Relaxed surfaces of BaCaN4 (C2/m)

Miller indices refer to the conventional cell with roughly a = 7.2 Å, b = 3.7 Å, c = 7.1 Å, beta = 116.6°. A slab's termination, or an adsorbate's site, needn't be the most stable one. Unless it was free, the lattice is the bulk crystal's, which may come from another functional.

A (111) slab (5 Ba, 5 Ca and 20 N atoms), relaxed in LDA:
30
Lattice="4.0272 0 0 -1.2318 8.0668 0 0 0 26.6419" pbc="T T F"
N 3.007 4.284 7.922
N -0.078 3.52 7.977
Ba 1.114 6.143 8.01
N 3.552 0.648 8.147
N -0.771 7.935 8.106
Ca 1.734 2.07 8.24
N 2.213 1.598 10.576
N 1.258 2.394 10.575
Ca 0.012 0.161 10.673
Ba -0.589 4.196 10.718
N 1.562 6.006 10.741
N 0.618 6.798 10.717
N 3.619 0.406 13.162
N -0.694 7.683 13.175
Ba 1.755 2.233 13.321
Ca 1.139 6.266 13.321
N -0.11 4.06 13.48
N 2.972 4.85 13.467
Ba 0.071 0.27 15.923
N 1.66 5.735 15.925
N 0.715 6.527 15.901
Ca -0.529 4.305 15.969
N 2.252 2.072 16.067
N 1.297 2.868 16.065
Ca 1.775 2.396 18.402
N -0.043 3.818 18.495
N 3.049 4.598 18.536
Ba 1.164 6.39 18.632
N 0.503 0.182 18.72
N 3.588 0.946 18.665

A (112) slab (12 Ba, 12 Ca and 48 N atoms), relaxed in LDA:
72
Lattice="4.0272 0 0 0.9149 20.7074 0 0 0 28.1424" pbc="T T F"
Ba 0.026 0.373 7.927
N 2.171 1.878 8.44
N 1.218 2.641 8.662
N 2.65 12.125 8.655
N 1.738 12.83 8.785
Ca 3.39 3.923 9.081
N 1.601 5.432 9.198
Ca 3.933 14.239 9.185
N 0.645 6.162 9.344
N 2.069 15.573 9.304
N 1.122 16.331 9.433
Ba 2.772 7.903 9.912
Ba 3.233 18.078 9.945
N 1.371 19.827 10.345
N 0.869 9.552 10.582
N 4.448 20.607 10.562
N 3.973 10.286 10.823
Ca 1.726 1.339 10.936
Ca 2.128 11.685 11.114
N 3.899 2.756 11.214
N 4.354 13.1 11.298
N 2.962 3.546 11.415
N 3.409 13.883 11.494
Ba 1.114 5.271 11.995
Ba 1.571 15.596 12.14
N 3.28 7.012 12.497
N 3.719 17.349 12.615
N 2.328 7.768 12.723
N 2.788 18.137 12.756
Ca 0.931 19.547 12.916
Ca 0.491 9.126 13.118
N 2.229 0.243 13.2
N 1.273 0.997 13.406
N 2.69 10.535 13.353
N 1.741 11.304 13.523
Ba 3.441 2.702 14.017
Ba 3.904 13.038 14.125
N 1.578 4.435 14.619
N 2.045 14.743 14.736
N 0.628 5.205 14.789
N 1.089 15.497 14.942
Ca 2.827 6.614 15.025
Ca 3.303 16.9 15.227
N 0.99 7.972 15.42
N 1.446 18.31 15.387
N 4.542 19.098 15.527
N 4.066 8.727 15.646
Ba 1.748 0.144 16.002
Ba 2.205 10.468 16.148
N 3.937 1.857 16.649
N 4.383 12.193 16.728
N 2.992 2.639 16.844
N 3.446 12.984 16.928
Ca 1.191 4.054 17.029
Ca 1.592 14.401 17.207
N 3.373 5.453 17.32
N 2.449 6.187 17.561
N 3.812 15.84 17.58
N 2.862 16.62 17.797
Ba 0.547 7.837 18.23
Ba 1.001 18.369 18.198
N 3.112 20.116 18.71
N 1.249 0.166 18.838
N 2.673 9.577 18.799
N 1.717 10.308 18.944
Ca 3.413 1.5 18.958
Ca 3.956 11.817 19.062
N 1.581 2.909 19.358
N 0.668 3.615 19.488
N 2.1 13.098 19.48
N 1.147 13.862 19.702
Ba 3.293 15.367 20.216

A (110) slab (10 Ba, 10 Ca and 40 N atoms), relaxed in LDA:
60
Lattice="4.0272 0 0 -1.8149 13.3345 0 0 0 31.7723" pbc="T T F"
Ba 2.221 13.098 7.899
N 3.007 4.649 8.507
N 0.08 11.6 8.534
N -0.092 4.037 8.824
N 1.053 10.925 8.895
Ca 1.723 2.827 9.696
Ca -1.144 9.768 9.724
N 3.536 1.554 9.984
N 0.487 0.849 10.342
N 0.676 8.46 10.269
N 1.611 7.738 10.521
Ba -0.515 5.992 10.961
Ba 0.525 12.6 11.142
N 1.309 4.29 11.585
N 2.374 10.901 11.79
N 2.248 3.532 11.901
N -0.704 10.177 12.13
Ca 0.015 2.211 12.59
Ca 1.129 8.929 12.776
N 1.877 0.997 13.345
N 2.955 7.62 13.383
N 2.813 0.289 13.723
N -0.127 6.889 13.658
Ba 1.753 5.154 14.181
Ba -1.165 11.897 14.349
N -0.4 3.433 14.8
N 0.703 10.174 14.967
N 0.534 2.723 15.154
N 1.644 9.45 15.278
Ca 2.371 1.483 15.886
Ca -0.55 8.151 15.886
N 1.282 6.851 16.494
N 0.181 0.244 16.618
N 2.224 6.128 16.806
N -0.7 12.868 16.973
Ba 0.064 4.404 17.424
Ba 1.174 11.147 17.591
N 1.928 2.678 18.049
N -0.974 9.413 18.114
N 2.865 1.97 18.428
N -0.029 8.681 18.389
Ca 1.797 7.372 18.996
Ca 0.699 0.756 19.182
N -0.396 6.125 19.643
N 0.678 12.769 19.871
N 0.552 5.4 19.982
N 1.618 12.012 20.187
Ba 2.401 3.701 20.63
Ba -0.586 10.309 20.812
N 1.315 8.564 21.251
N 0.227 2.118 21.43
N 2.251 7.842 21.503
N 1.205 1.413 21.788
Ca 0.043 6.534 22.048
Ca 3.018 0.139 22.077
N 1.873 5.377 22.878
N -1.009 12.265 22.949
N 2.847 4.702 23.239
N -0.081 11.652 23.266
Ba 0.706 3.203 23.873

A (010) slab (6 Ba, 6 Ca and 24 N atoms), relaxed in LDA:
36
Lattice="7.1601 0 0 -3.2859 6.4952 0 0 0 25.0215" pbc="T T F"
N 1.402 1.537 7.842
N 2.472 4.958 7.842
Ba 3.58 0 7.918
N 0.386 2.149 7.879
N 3.489 4.347 7.879
Ca -1.643 3.248 8.272
Ba 0 0 9.732
N 5.026 1.443 9.692
N 3.933 2.091 9.662
Ca 1.937 3.248 9.681
N -0.058 4.404 9.662
N -1.151 5.052 9.692
Ba 3.58 0 11.566
N 1.483 1.567 11.618
N 0.43 2.191 11.604
Ca -1.643 3.248 11.579
N 3.444 4.304 11.604
N 2.391 4.929 11.618
N 5.063 1.567 13.404
N 4.01 2.191 13.417
Ca 1.937 3.248 13.442
N -0.136 4.304 13.417
N -1.189 4.929 13.404
Ba 0 0 13.456
Ba 3.58 0 15.29
N 1.446 1.443 15.33
Ca -1.643 3.248 15.34
N 2.429 5.052 15.33
N 0.352 2.091 15.36
N 3.522 4.404 15.36
Ca 1.937 3.248 16.75
Ba 0 0 17.103
N 3.966 2.149 17.143
N -0.091 4.347 17.143
N 4.982 1.537 17.18
N -1.108 4.958 17.18
